Relaxed structures from a DFT study of Ruddlesden-Popper Sr3Ti2O7; (001) film at +2% biaxial strain

They can include metastable forms, forms that only their symmetry keeps from distorting, and reference structures, such as a clean host or a free molecule. Many lattices were held, and may come from another functional. Learned potentials proposed many of the starting structures, and made any amorphous part.

A crystal, started in the Ruddlesden–Popper n = 2 structure (Sr3Ti2O7), relaxed in PBEsol while clamped as a (001) film:
{"group": "Cmc2_1", "cell": {"a": 19.939, "b": 5.606, "c": 5.606}, "sites": [["O", "4a", 0, 0.2318, 0.0111], ["O", "8b", 0.0931, 0.497, 0.7531], ["O", "8b", 0.0995, 0.0022, 0.7533], ["O", "8b", 0.1942, 0.2676, 0.0095], ["Sr", "4a", 0, 0.2485, 0.4855], ["Sr", "8b", 0.1835, 0.2561, 0.4903], ["Ti", "8b", 0.0979, 0.2494, 0.9848]]}
